Relaxed point defects in Ag2MgGeSe4 (I-4)

Each is one defect in a periodic cell, named by the atoms that it adds and removes. Nearby atoms may have rearranged, and its site needn't be the most stable one. Unless it was free, the lattice is the bulk crystal's, which may come from another functional.

One interstitial H atom (Ag12Ge6HMg6Se24, charge +1), loosely relaxed in r2SCAN+rVV10:
49
Lattice="2.9984 -8.9953 -5.6554 2.9984 8.9953 -5.6554 8.9953 -2.9984 5.6554" pbc="T T T"
Ag 6.007 -3.048 -8.483
Se 7.597 -1.364 -7.157
Se 4.398 -4.613 -7.089
Se 4.391 1.386 -7.133
Mg 5.935 -0.079 -5.748
Ag 2.995 -8.922 -5.642
Mg 5.989 -5.955 -5.618
Ag 8.941 -2.991 -5.647
Ag 2.994 -2.944 -5.64
Se 7.21 1.798 -4.353
Se 10.746 -1.673 -4.289
Se 4.601 4.405 -4.286
Se 4.657 -7.568 -4.168
Se 13.41 -4.415 -4.192
Se 4.66 -1.58 -4.161
Se 7.388 -4.406 -4.138
H 7.968 0.945 -3.335
Ge 6.006 -8.98 -2.828
Ag 3.04 -5.976 -2.791
Ag 9.011 -6.027 -2.762
Ge 6.044 -2.969 -2.828
Ge 12.052 -3.032 -2.849
Ag 2.978 -0.01 -2.827
Ge 5.872 3.139 -2.766
Ag 9.459 -0.374 -2.467
Se 10.606 -10.324 -1.493
Se 4.616 -4.288 -1.463
Se 10.601 -4.317 -1.479
Se 4.558 1.681 -1.477
Se 10.523 1.776 -1.514
Se 7.389 4.418 -1.504
Se 7.403 -7.658 -1.433
Se 1.384 -1.606 -1.447
Se 7.392 -1.552 -1.441
Ag 6.117 -5.889 -0.056
Ag 11.865 0.038 -0.128
Mg 9.067 -8.957 -0.005
Mg 3.005 -2.942 -0.012
Mg 9.028 -2.934 -0.015
Ag 5.979 0.11 0.037
Mg 8.946 3.07 0.03
Se 10.384 -7.377 1.498
Se 7.684 -4.524 1.461
Se 4.358 -1.359 1.451
Se 10.385 -1.37 1.478
Se 7.669 1.431 1.487
Ge 9.03 -5.944 2.797
Ag 6.005 -2.944 2.789
Ge 9.027 0.023 2.835

One interstitial H atom (Ag12Ge6HMg6Se24, charge -1), loosely relaxed in r2SCAN+rVV10:
49
Lattice="2.9984 -8.9953 -5.6554 2.9984 8.9953 -5.6554 8.9953 -2.9984 5.6554" pbc="T T T"
Ag 6.019 -0.007 -11.211
Ge 9.023 -0.04 -8.471
Ag 5.955 -3.149 -8.445
Se 7.57 -1.409 -7.182
Se 4.411 1.337 -7.165
Se 4.5 -4.776 -7.03
Ag 8.992 -3.07 -5.721
Mg 6.021 -0.009 -5.708
Mg 6.148 -6.017 -5.629
Ag 3.142 -3.17 -5.57
Mg 12.044 -0.175 -5.595
H 9.175 -6.011 -5.217
Se 10.079 -6.972 -4.439
Se 7.375 1.613 -4.273
Se 4.618 4.376 -4.306
Se 4.736 -7.592 -4.176
Se 13.348 -4.479 -4.168
Se 4.676 -1.562 -4.181
Se 7.401 -4.38 -4.087
Se 10.598 -1.695 -4.139
Ag 3.013 -6.023 -2.88
Ag 2.885 -0.099 -2.914
Ge 5.975 2.998 -2.936
Ge 12 -3.079 -2.809
Ge 6.007 -2.952 -2.823
Ag 8.953 0.001 -2.849
Ge 11.967 2.97 -2.809
Ag 8.793 -5.842 -2.328
Se 4.538 1.63 -1.65
Se 7.403 4.482 -1.735
Se 4.573 -4.321 -1.512
Se 10.519 1.654 -1.454
Se 10.695 -10.353 -1.396
Se 1.37 -1.683 -1.432
Se 7.437 -1.666 -1.418
Se 7.378 -7.79 -1.306
Se 10.719 -4.398 -1.306
Ag 6.037 -5.906 -0.072
Ag 6.019 0.052 -0.121
Mg 8.902 3.16 -0.138
Mg 3.018 -2.987 0.007
Mg 9.078 -3 0.041
Ag 11.914 -0.071 -0.037
Se 4.389 -1.357 1.413
Se 10.301 -7.425 1.472
Se 7.67 -4.594 1.465
Se 10.345 -1.427 1.501
Ge 8.887 0.181 2.693
Ag 6.154 -2.823 2.779

One interstitial H atom (Ag12Ge6HMg6Se24, atomic moments summing to 0.7 μB), loosely relaxed in r2SCAN+rVV10:
49
Lattice="2.9984 -8.9953 -5.6554 2.9984 8.9953 -5.6554 8.9953 -2.9984 5.6554" pbc="T T T"
Ag 6.103 -3.128 -8.537
Ge 9.003 -0.012 -8.471
Ag 5.997 3.054 -8.34
Se 7.611 -1.414 -7.161
Se 4.434 -4.588 -7.087
Se 4.344 1.387 -7.071
Mg 5.958 -0.107 -5.778
Ag 3.013 -8.936 -5.635
Mg 5.921 -6.011 -5.571
Ag 8.931 -3.015 -5.59
Se 7.274 1.685 -4.471
Se 4.589 4.371 -4.392
Se 10.756 -1.656 -4.276
Se 4.643 -1.572 -4.173
Se 4.59 -7.574 -4.067
Se 7.334 -4.416 -4.13
Se 13.461 -4.411 -4.12
H 7.972 0.817 -3.486
Ag 9.044 -6.018 -2.827
Ge 6.016 -2.957 -2.824
Ge 12.065 -3.016 -2.841
Ag 3.019 0.055 -2.806
Ge 5.907 3.099 -2.738
Ag 9.46 -0.373 -2.457
Se 10.44 1.842 -1.587
Se 10.653 -10.289 -1.483
Se 7.449 -7.666 -1.486
Se 10.587 -4.303 -1.494
Se 1.374 -1.566 -1.512
Se 4.605 -4.243 -1.416
Se 7.372 -1.535 -1.446
Se 7.466 4.517 -1.428
Se 4.481 1.626 -1.334
Ag 11.765 0.123 -0.194
Ag 6.12 -5.923 -0.1
Mg 9.067 -8.957 -0.013
Ag 11.974 -5.946 -0.007
Mg 2.927 -2.91 -0.004
Mg 9.027 -2.901 -0.032
Mg 8.971 3.159 0.049
Ag 5.954 0.068 0.118
Se 7.683 -4.515 1.397
Se 7.716 1.432 1.447
Se 10.379 -7.378 1.502
Se 4.342 -1.423 1.502
Se 10.394 -1.349 1.462
Ge 9.009 -5.922 2.768
Ge 9.065 0.057 2.832
Ag 6.094 -2.959 2.858

One interstitial S atom (Ag12Ge6Mg6SSe24, charge -2), loosely relaxed in r2SCAN+rVV10:
49
Lattice="2.9984 -8.9953 -5.6554 2.9984 8.9953 -5.6554 8.9953 -2.9984 5.6554" pbc="T T T"
Ag 6.09 -2.325 -8.489
Se 4.446 1.533 -7.155
Se 7.791 -1.316 -6.925
Ag 4.011 -2.932 -6.622
Se 3.61 -5.474 -6.061
Mg 5.966 5.896 -5.755
Mg 5.953 0.036 -5.721
Mg 6.035 -6.051 -5.635
Ag 9.249 -3.104 -5.618
Ag 3.007 3.073 -5.493
Se 13.327 -3.922 -4.423
Se 4.619 -1.693 -4.356
Se 7.437 -4.448 -4.213
Se 7.34 1.592 -4.243
Se 4.814 -7.7 -4.068
Se 10.599 -1.416 -4.136
Se 4.731 4.465 -4.067
Ag 2.921 -5.903 -3.166
Ag 2.836 -0.204 -3.015
Ge 6.003 -3.054 -2.94
Ge 11.852 2.98 -2.853
Ge 6.185 -9.065 -2.761
Ag 9.183 -5.938 -2.78
Ge 11.993 -2.82 -2.837
Ge 6.029 2.961 -2.81
Ag 8.685 5.773 -2.826
Ag 8.896 0.082 -2.747
Se 4.422 1.603 -1.67
Se 4.58 -4.421 -1.601
Se 7.346 -1.713 -1.508
Se 7.61 -7.712 -1.432
Se 10.778 -4.312 -1.406
Se 1.303 -1.705 -1.44
Se 10.54 1.649 -1.405
Se 7.485 4.071 -1.296
Ag 0.164 0.361 -0.252
Ag 5.774 -0.047 -0.185
Ag 6.047 -6.086 -0.143
Mg 9.264 -9.096 0.007
Mg 8.972 -3.072 -0.009
Mg 9.142 2.847 0.459
Se 10.29 -7.117 1.329
Se 7.509 -4.593 1.439
Se 4.316 -1.533 1.396
Se 10.266 -1.433 1.435
Se 7.355 1.245 1.377
S 10.38 1.971 2.395
Ge 8.976 0.111 2.854
Se 7.36 -1.537 3.864

One interstitial S atom (Ag12Ge6Mg6SSe24), loosely relaxed in r2SCAN+rVV10:
49
Lattice="2.9984 -8.9953 -5.6554 2.9984 8.9953 -5.6554 8.9953 -2.9984 5.6554" pbc="T T T"
Ag 6.124 -3.152 -8.526
Ag 6.113 2.84 -8.491
Se 7.605 -1.353 -7.205
Se 4.399 -4.579 -7.064
Se 4.407 1.37 -7.114
Ag 9.075 -2.944 -5.738
Mg 6.091 0.069 -5.706
Mg 6.079 -5.879 -5.594
Ag 14.879 -3.052 -5.455
Se 4.803 -1.715 -4.378
Se 4.762 4.445 -4.397
Se 4.774 -7.64 -4.266
Se 7.547 -4.389 -4.151
Se 10.702 -1.585 -4.193
Se 13.268 -4.554 -4.092
Se 7.43 1.586 -4.142
Ge 6.113 -3.006 -2.888
Ge 6.082 3.122 -2.94
Ge 6.087 -9.02 -2.842
Ge 12.011 -3.01 -2.809
Ag 9.094 -0.038 -2.732
Ag 3.379 -0.47 -2.621
Ag 8.94 -5.905 -2.427
Se 4.379 1.952 -1.799
Se 7.498 4.518 -1.651
Se 4.63 -4.325 -1.585
Se 10.692 -10.367 -1.431
Se 1.369 -1.604 -1.387
Se 7.306 -1.548 -1.441
Se 10.605 1.717 -1.41
Se 7.361 -7.691 -1.334
Se 10.547 -4.167 -1.347
Ag 5.406 0.06 -0.465
Mg 3.133 -2.898 -0.078
Mg 9.097 -8.977 0.029
Ag 11.838 -5.957 -0.004
Ag 5.928 -5.894 0.011
Mg 8.812 3.027 -0.032
Mg 8.995 -2.709 0.119
Ag 11.918 -0.03 0.069
S 8.577 0.403 1.006
Se 6.851 1.838 1.099
Se 7.799 -4.64 1.339
Se 4.5 -1.394 1.479
Se 10.428 -7.44 1.576
Se 10.763 -1.754 1.682
Ag 6.275 -3.003 2.685
Ge 9.045 -5.996 2.854
Ge 9.394 -0.298 2.969

One interstitial S atom (Ag12Ge6Mg6SSe24, charge +2), relaxed in r2SCAN+rVV10:
49
Lattice="2.9984 -8.9953 -5.6554 2.9984 8.9953 -5.6554 8.9953 -2.9984 5.6554" pbc="T T T"
Ag 6.024 -2.843 -8.802
Ge 8.976 -0.036 -8.458
Ag 5.971 2.989 -8.502
Se 4.498 -4.651 -7.328
Se 7.529 -1.42 -7.166
Se 4.457 1.401 -7.011
Mg 5.975 -5.979 -5.674
Ag 3.172 -3.13 -5.739
Mg 12.008 -0.035 -5.654
Ag 9.013 -2.958 -5.646
Mg 6.08 -0.015 -5.588
Mg 6.024 5.942 -5.64
Ag 3.131 2.671 -5.265
Se 7.34 -4.378 -4.208
Se 13.279 -4.18 -4.215
Se 4.608 -1.584 -4.222
Se 4.659 -7.581 -4.146
Se 10.658 -1.576 -4.107
Se 7.428 1.624 -4.13
Se 4.779 4.329 -4.056
Ge 5.952 -2.995 -2.88
Ag 8.979 -0.076 -2.868
Ag 3.025 0.062 -2.886
Ag 8.776 -5.934 -2.656
Ge 11.981 -2.935 -2.683
Ge 6.102 2.934 -2.656
Ag 9.005 5.983 -2.725
Se 10.29 2.013 -1.792
Se 4.576 -4.359 -1.517
Se 1.491 -1.664 -1.501
Se 7.35 -1.637 -1.521
Se 10.642 -10.427 -1.37
Se 10.648 -4.424 -1.437
Se 4.605 1.605 -1.402
Se 7.305 -7.718 -1.346
Se 7.47 4.328 -1.32
Mg 8.947 -3.048 -0.174
Ag 5.981 -5.901 -0.012
Ag 5.932 -0.127 0.016
Ag 0.178 -0.041 -0.011
S 10.96 1.828 0.277
Mg 8.713 3.011 0.506
Se 10.412 -7.403 1.387
Se 7.652 -4.522 1.424
Se 4.325 -1.484 1.543
Se 10.182 -1.537 1.483
Se 7.344 1.288 1.688
Ge 9.14 -5.881 2.653
Ge 8.911 -0.025 2.866

One interstitial S atom (Ag12Ge6Mg6SSe24, charge +1, atomic moments summing to 0.7 μB), relaxed in r2SCAN+rVV10:
49
Lattice="2.9984 -8.9953 -5.6554 2.9984 8.9953 -5.6554 8.9953 -2.9984 5.6554" pbc="T T T"
Ag 6.053 -2.91 -8.698
Ge 8.963 -0.017 -8.457
Se 4.494 -4.677 -7.287
Se 7.531 -1.36 -7.12
Se 4.406 1.464 -7.049
Ag 3.177 -3.079 -5.773
Mg 5.976 -5.988 -5.651
Ag 8.992 -2.955 -5.664
Mg 11.964 0.011 -5.666
Mg 6.014 0.049 -5.627
Mg 5.977 5.954 -5.646
Ag 3.166 2.572 -5.092
Se 4.639 -7.598 -4.175
Se 7.329 -4.368 -4.201
Se 4.62 -1.57 -4.229
Se 10.65 -1.575 -4.162
Se 13.304 -4.243 -4.145
Se 7.411 1.61 -4.137
Se 4.809 4.322 -4.034
Ag 2.966 -5.978 -2.876
Ge 5.941 -2.992 -2.868
Ag 8.887 -0.178 -2.92
Ag 3.083 0.077 -2.858
Ag 8.858 -5.903 -2.693
Ge 11.988 -2.911 -2.732
Ag 9.016 5.953 -2.7
Ge 6.137 2.948 -2.644
Se 10.337 1.889 -1.897
Se 4.547 -4.349 -1.513
Se 1.464 -1.657 -1.526
Se 7.295 -1.635 -1.467
Se 7.319 -7.656 -1.409
Se 10.644 -4.36 -1.438
Se 4.631 1.627 -1.375
Se 10.599 -10.398 -1.342
Se 7.494 4.308 -1.271
Mg 8.943 -3.013 -0.158
Ag 5.956 -5.914 -0.009
Ag 0.113 -0.081 -0.004
Ag 5.893 -0.109 0.098
S 11.085 1.819 0.161
Mg 8.88 2.94 0.409
Se 10.413 -7.366 1.329
Se 7.633 -4.517 1.394
Se 10.146 -1.574 1.562
Se 4.297 -1.509 1.577
Se 7.421 1.321 1.652
Ge 9.12 -5.883 2.62
Ge 8.903 -0.033 2.894

One interstitial S atom (Ag12Ge6Mg6SSe24, charge -1, atomic moments summing to 0.7 μB), loosely relaxed in r2SCAN+rVV10:
49
Lattice="2.9984 -8.9953 -5.6554 2.9984 8.9953 -5.6554 8.9953 -2.9984 5.6554" pbc="T T T"
Ag 6.252 -2.572 -8.476
Ge 9.201 -0.076 -8.345
Se 4.466 1.495 -7.125
Se 7.787 -1.324 -6.896
Ag 3.992 -2.983 -6.617
Se 3.588 -5.632 -6.177
Mg 5.964 0.023 -5.668
Mg 6.072 -6.077 -5.632
Ag 9.254 -3.076 -5.57
Ag 3.007 3.054 -5.55
Se 13.479 -3.987 -4.377
Se 4.589 -1.749 -4.386
Se 7.434 -4.45 -4.215
Se 10.686 -1.426 -4.151
Se 7.357 1.558 -4.184
Se 4.76 4.449 -4.159
Se 4.869 -7.682 -4.016
S 13.309 -7.017 -3.221
Ag 2.946 -5.945 -3.088
Ag 2.798 -0.296 -3.011
Ge 5.99 -3.073 -2.935
Ge 12.063 -2.844 -2.86
Ag 8.733 5.645 -2.904
Ag 9.164 -6.018 -2.829
Ge 6.022 2.964 -2.82
Ge 11.927 3.026 -2.81
Ag 8.954 0.014 -2.726
Se 4.365 1.617 -1.75
Se 4.543 -4.366 -1.562
Se 10.788 -4.34 -1.494
Se 7.305 -1.696 -1.513
Se 7.552 -7.628 -1.379
Se 10.565 1.666 -1.43
Se 1.193 -1.547 -1.332
Se 7.449 4.091 -1.288
Ag 5.661 -0.023 -0.24
Ag 5.944 -6.018 -0.069
Mg 8.995 -3.064 -0.099
Mg 2.95 -2.958 -0.11
Ag 11.905 -11.219 -0.036
Mg 9.253 -8.975 0.018
Mg 9.156 2.869 0.405
Se 7.352 1.221 1.264
Se 10.396 -7.106 1.403
Se 7.601 -4.611 1.396
Se 10.288 -1.456 1.395
Se 4.366 -1.518 1.474
Ge 8.947 0.074 2.717
Se 7.244 -1.497 3.813

One interstitial B atom (Ag12BGe6Mg6Se24, charge +3), loosely relaxed in r2SCAN+rVV10:
49
Lattice="2.9984 -8.9953 -5.6554 2.9984 8.9953 -5.6554 8.9953 -2.9984 5.6554" pbc="T T T"
Ag 6.348 2.609 -8.382
Ag 5.965 -3.074 -8.309
Se 7.645 -1.361 -7.158
Se 4.513 1.235 -7.067
Se 4.156 -4.514 -6.993
Ag 3.577 3.188 -5.868
Ag 8.916 2.847 -5.835
Mg 5.929 -5.87 -5.641
Ag 9.161 -2.791 -5.605
Mg 6.162 -0.018 -5.568
Ag 14.885 -3.044 -5.511
Mg 11.905 -0.11 -5.548
Se 4.819 -7.765 -4.354
Se 4.684 -1.794 -4.43
Se 7.467 -4.374 -4.282
Se 4.737 4.672 -4.214
Se 7.473 1.599 -4.058
Se 13.312 -4.455 -4.049
Se 10.557 -1.501 -3.871
Ge 5.997 -3.102 -2.955
Ge 6.106 -9.12 -2.885
Ge 6.078 3.168 -2.949
Ge 11.987 -3.009 -2.733
Ag 3.616 -0.235 -2.676
Ag 8.727 -5.776 -2.513
Ag 8.818 0.012 -2.21
Se 4.403 1.999 -1.736
Se 4.587 -4.399 -1.553
Se 1.483 -1.373 -1.621
Se 7.49 -7.754 -1.503
Se 7.402 4.541 -1.542
Se 10.512 -10.469 -1.41
Se 7.083 -1.658 -1.398
Se 10.556 -4.337 -1.343
Se 10.428 1.59 -1.021
Ag 5.448 0.211 -0.297
Mg 3.089 -2.852 -0.167
Mg 8.851 -2.905 -0.068
Mg 8.797 3.266 0.075
B 9.398 0.49 0.221
Ag 11.512 -6.141 0.274
Se 7.712 1.118 1.182
Se 7.726 -4.771 1.294
Se 10.259 -1.037 1.27
Se 4.531 -1.453 1.432
Se 10.32 -7.788 1.878
Ge 9.715 -5.58 2.189
Ag 6.185 -3.133 2.686
Ge 8.884 -0.026 3.04

One interstitial B atom (Ag12BGe6Mg6Se24, charge +1), loosely relaxed in r2SCAN+rVV10:
49
Lattice="2.9984 -8.9953 -5.6554 2.9984 8.9953 -5.6554 8.9953 -2.9984 5.6554" pbc="T T T"
Ag 5.951 -0.363 -11.021
B 4.782 -3.44 -8.84
Ag 5.825 2.785 -8.449
Se 7.578 -1.308 -7.232
Se 4.078 -4.36 -7.149
Se 4.126 1.471 -6.896
Mg 5.916 -5.884 -5.805
Ag 9 -3.023 -5.839
Mg 5.959 0.102 -5.752
Se 5.145 3.968 -4.699
Se 4.61 -7.59 -4.291
Se 7.34 -4.373 -4.34
Se 10.673 -1.712 -4.299
Se 4.704 -1.517 -4.229
Se 7.563 1.394 -4.192
Se 13.165 -4.634 -3.854
Ag 4.033 5.874 -3.262
Ag 2.881 -0.032 -2.952
Ge 6.03 -8.934 -2.907
Ag 8.866 -5.98 -2.905
Ge 6.009 -3.012 -2.923
Ge 6.195 2.828 -2.904
Ag 9.056 -0.277 -2.824
Ge 11.978 2.952 -2.839
Ag 9.044 5.984 -2.667
Ge 11.846 -2.929 -2.633
Se 4.572 -4.398 -1.671
Se 4.48 1.729 -1.65
Se 10.669 1.457 -1.556
Se 7.344 -7.604 -1.462
Se 10.333 -4.304 -1.45
Se 1.37 -1.65 -1.47
Se 7.293 -1.651 -1.448
Se 7.468 4.206 -1.44
Se 10.663 -10.411 -1.269
Mg 3.17 -2.923 -0.158
Ag 5.774 0.062 -0.146
Mg 8.957 -8.961 -0.007
Ag 5.918 -5.886 -0.014
Mg 9.035 2.698 -0.021
Mg 8.902 -2.9 0.094
Ag 11.787 -5.653 0.179
Ag 11.47 1.176 0.946
Se 10.355 -1.223 1.437
Se 10.362 -7.407 1.459
Se 7.617 -4.595 1.509
Se 4.405 -1.435 1.52
Se 7.444 1.312 1.455
Ge 8.81 -0.064 2.82

One interstitial B atom (Ag12BGe6Mg6Se24, charge -1), loosely relaxed in r2SCAN+rVV10:
49
Lattice="2.9984 -8.9953 -5.6554 2.9984 8.9953 -5.6554 8.9953 -2.9984 5.6554" pbc="T T T"
Ag 5.862 -2.938 -8.608
Ge 8.962 -0.028 -8.474
Se 4.62 1.36 -7.306
Se 7.549 -1.441 -7.186
Se 4.38 -4.441 -7.048
Mg 5.97 -5.892 -5.697
Ag 9.17 -2.902 -5.684
Mg 6.149 0.077 -5.679
Mg 5.958 6.012 -5.673
Ag 3.331 2.548 -5.423
Se 13.411 -4.297 -4.462
Se 7.308 -4.206 -4.266
Se 4.707 -7.549 -4.206
Se 4.664 -1.373 -4.193
Se 10.795 -1.434 -4.245
Se 7.482 1.686 -4.159
Se 4.666 4.372 -4.155
Se 10.184 -7.252 -3.85
Ag 2.923 -5.847 -3.163
Ge 12.12 -2.95 -2.979
Ge 5.899 -2.891 -2.878
Ag 9.005 -0.078 -2.874
Ge 6.095 3.059 -2.786
Ge 11.748 2.809 -2.721
Ag 8.271 -5.893 -2.588
Ag 3.224 0.009 -2.385
Se 10.661 -4.418 -1.873
Se 10.748 -10.267 -1.635
Se 4.488 -4.311 -1.612
Se 1.45 -1.738 -1.559
Se 7.331 -1.622 -1.484
Se 7.566 4.425 -1.517
Se 4.758 1.771 -1.301
Se 7.163 -7.767 -1.204
Se 10.02 0.832 -0.523
Mg 9.03 -3.194 -0.4
Ag 0.228 0.078 -0.215
Mg 9.2 -8.935 -0.143
Ag 5.967 -5.655 0.008
Ag 11.939 -5.647 0.014
Ag 6.145 -0.014 0.193
Mg 8.758 2.97 0.227
B 9.92 -0.29 1.094
Se 10.325 -7.218 1.288
Se 7.794 -4.507 1.349
Se 10.563 -2.095 1.315
Se 4.328 -1.414 1.478
Ag 6.17 -2.944 2.644
Ge 8.912 0.4 2.759

One interstitial B atom (Ag12BGe6Mg6Se24, atomic moments summing to 0.7 μB), loosely relaxed in r2SCAN+rVV10:
49
Lattice="2.9984 -8.9953 -5.6554 2.9984 8.9953 -5.6554 8.9953 -2.9984 5.6554" pbc="T T T"
Ag 5.846 -2.908 -8.59
Ge 8.932 -0.04 -8.471
Se 4.633 1.37 -7.295
Se 7.534 -1.441 -7.162
Se 4.386 -4.488 -7.076
Mg 5.978 -5.891 -5.659
Ag 9.18 -2.874 -5.671
Ag 3.079 -2.687 -5.699
Mg 6.126 0.071 -5.644
Mg 5.965 5.971 -5.641
Ag 3.349 2.625 -5.465
Se 13.401 -4.276 -4.444
Se 7.304 -4.181 -4.258
Se 4.69 -7.573 -4.225
Se 10.777 -1.413 -4.198
Se 4.618 -1.362 -4.129
Se 7.463 1.682 -4.131
Se 4.644 4.394 -4.109
Se 10.169 -7.267 -3.837
Ag 2.954 -5.868 -3.137
Ge 12.118 -2.93 -2.954
Ge 5.893 -2.893 -2.852
Ge 11.944 2.844 -2.897
Ag 8.974 -0.063 -2.823
Ge 6.077 3.059 -2.763
Ag 8.259 -5.88 -2.592
Ag 3.139 0.099 -2.424
Se 10.683 -4.447 -1.863
Se 10.785 -10.292 -1.658
Se 4.49 -4.33 -1.593
Se 1.455 -1.771 -1.575
Se 7.543 4.426 -1.492
Se 7.326 -1.645 -1.439
Se 4.737 1.767 -1.283
Se 7.161 -7.773 -1.227
Se 10.061 0.932 -0.55
Mg 9.016 -3.251 -0.405
Mg 9.158 -9.011 -0.2
Ag 0.234 0.033 -0.22
Ag 5.958 -5.696 0.007
Ag 6.133 -0.011 0.194
Mg 8.725 3.005 0.274
B 9.959 -0.248 1.036
Se 10.405 -7.278 1.181
Se 10.583 -2.065 1.219
Se 7.746 -4.527 1.4
Se 4.308 -1.406 1.471
Ag 6.115 -2.919 2.72
Ge 8.908 0.386 2.715

One interstitial B atom (Ag12BGe6Mg6Se24, charge +2, atomic moments summing to 0.7 μB), loosely relaxed in r2SCAN+rVV10:
49
Lattice="2.9984 -8.9953 -5.6554 2.9984 8.9953 -5.6554 8.9953 -2.9984 5.6554" pbc="T T T"
Ag 5.969 -0.294 -11.08
B 4.849 -3.379 -8.846
Ag 5.834 2.795 -8.398
Se 4.174 -4.353 -7.226
Se 7.548 -1.283 -7.201
Se 4.121 1.451 -6.904
Mg 5.949 -5.915 -5.751
Ag 8.976 -3.003 -5.827
Mg 11.943 0.025 -5.651
Mg 5.926 0.093 -5.695
Se 5.107 4.006 -4.665
Se 4.587 -7.573 -4.266
Se 7.349 -4.37 -4.317
Se 10.696 -1.756 -4.278
Se 4.673 -1.568 -4.229
Se 7.545 1.407 -4.169
Se 13.201 -4.658 -3.955
Ag 4.091 5.842 -3.171
Ag 2.9 -0.037 -2.962
Ge 6.008 -8.925 -2.9
Ag 8.833 -6.002 -2.877
Ge 6.005 -3.021 -2.905
Ge 6.178 2.827 -2.876
Ag 9.084 -0.27 -2.818
Ge 11.995 2.968 -2.845
Ge 11.854 -2.973 -2.612
Se 4.579 -4.407 -1.641
Se 4.474 1.715 -1.641
Se 1.372 -1.632 -1.483
Se 7.304 -1.647 -1.455
Se 10.65 1.491 -1.531
Se 7.44 4.286 -1.494
Se 7.321 -7.617 -1.441
Se 10.36 -4.362 -1.449
Se 10.66 -10.376 -1.293
Mg 3.171 -2.898 -0.182
Ag 5.774 0.041 -0.145
Mg 8.933 2.74 -0.108
Ag 5.918 -5.9 0.006
Ag 11.811 -5.774 0.138
Mg 8.916 -2.911 0.067
Ag 11.481 1.152 0.943
Se 10.342 -1.223 1.446
Se 7.428 1.347 1.439
Se 10.36 -7.443 1.482
Se 7.63 -4.602 1.492
Se 4.375 -1.425 1.524
Ge 8.78 -0.048 2.779
Ag 6.08 -2.977 2.922

One interstitial Al atom (Ag12AlGe6Mg6Se24, charge +3), loosely relaxed in r2SCAN+rVV10:
49
Lattice="2.9984 -8.9953 -5.6554 2.9984 8.9953 -5.6554 8.9953 -2.9984 5.6554" pbc="T T T"
Ag 5.983 -3.045 -8.602
Ge 8.745 0.019 -8.53
Ag 5.881 2.94 -8.483
Se 7.443 -1.338 -7.17
Se 4.461 -4.602 -7.078
Se 4.328 1.364 -7.104
Mg 6.075 -5.988 -5.671
Ag 8.923 -2.841 -5.714
Ag 3.102 -2.989 -5.592
Mg 5.928 0.052 -5.637
Ag 8.893 3.196 -5.466
Mg 11.952 -0.001 -5.387
Ag 3.044 8.707 -5.443
Se 4.559 -7.531 -4.281
Se 7.372 -4.331 -4.256
Se 13.212 -4.492 -4.169
Se 7.396 1.56 -4.192
Se 4.707 4.437 -4.235
Se 4.672 -1.577 -4.143
Se 10.567 -1.646 -4.135
Al 8.978 -9.03 -2.98
Ge 6.029 3.001 -2.896
Ag 8.947 -5.702 -2.76
Ge 6.019 -3.003 -2.841
Ge 11.959 -3.019 -2.795
Ag 3.047 -0.007 -2.799
Ag 8.95 -0.049 -2.772
Ag 9.116 5.638 -2.78
Se 10.477 -10.284 -1.559
Se 7.466 -7.736 -1.605
Se 4.644 -4.471 -1.588
Se 1.435 -1.62 -1.468
Se 4.628 1.67 -1.51
Se 10.552 1.659 -1.515
Se 7.283 4.412 -1.456
Se 10.653 -4.372 -1.372
Se 7.387 -1.68 -1.412
Mg 3.047 -3.124 -0.19
Mg 8.94 3.056 -0.157
Ag 5.995 0.025 -0.065
Mg 9.085 -2.937 -0.012
Ag 12.006 0.127 -0.026
Se 7.793 -4.613 1.388
Se 10.399 -7.357 1.475
Se 4.315 -1.394 1.54
Se 10.469 -1.38 1.469
Se 7.642 1.389 1.597
Ge 9.031 -6.004 2.85
Ge 9.212 -0.01 2.859

One interstitial Al atom (Ag12AlGe6Mg6Se24, charge +1), loosely relaxed in r2SCAN+rVV10:
49
Lattice="2.9984 -8.9953 -5.6554 2.9984 8.9953 -5.6554 8.9953 -2.9984 5.6554" pbc="T T T"
Ag 5.948 -3.085 -8.511
Ge 9.01 -0.011 -8.462
Se 7.56 -1.412 -7.203
Se 4.378 1.371 -7.249
Se 4.377 -4.56 -7.033
Ag 9.08 -3 -5.838
Mg 5.943 -0.001 -5.804
Mg 5.937 -5.968 -5.684
Al 9.063 -5.969 -5.616
Mg 12.061 -0.031 -5.574
Ag 3.01 -8.79 -5.511
Ag 3.183 -2.813 -5.475
Se 7.449 1.593 -4.45
Se 7.599 -4.582 -4.28
Se 4.654 4.422 -4.295
Se 13.374 -4.378 -4.199
Se 10.611 -1.648 -4.241
Se 4.714 -7.519 -4.106
Se 4.622 -1.241 -4.012
Ge 6.044 2.935 -3.162
Ag 8.796 -0.146 -2.955
Ag 2.941 -5.907 -2.856
Ge 11.941 -3.036 -2.854
Ge 6.033 -2.873 -2.919
Ag 2.522 -0.472 -2.847
Ge 11.922 2.918 -2.807
Ag 8.879 -5.984 -2.372
Se 4.599 -4.285 -1.579
Se 10.491 1.451 -1.617
Se 4.685 1.714 -1.561
Se 7.478 4.226 -1.65
Se 10.648 -10.292 -1.438
Se 10.633 -4.338 -1.378
Se 7.353 -7.754 -1.311
Se 7.426 -1.654 -1.338
Se 1.129 -1.799 -1.197
Ag 6.122 -5.768 -0.129
Mg 3.074 -2.986 -0.067
Ag 11.99 -0.016 -0.063
Mg 9.217 2.964 -0.058
Mg 9.1 -2.931 0.102
Ag 6.092 0.049 0.06
Se 10.362 -7.287 1.417
Se 4.359 -1.36 1.428
Se 7.669 -4.544 1.529
Se 7.545 1.721 1.474
Se 10.559 -1.433 1.61
Ag 6.125 -2.777 2.716
Ge 9.07 0.027 2.808
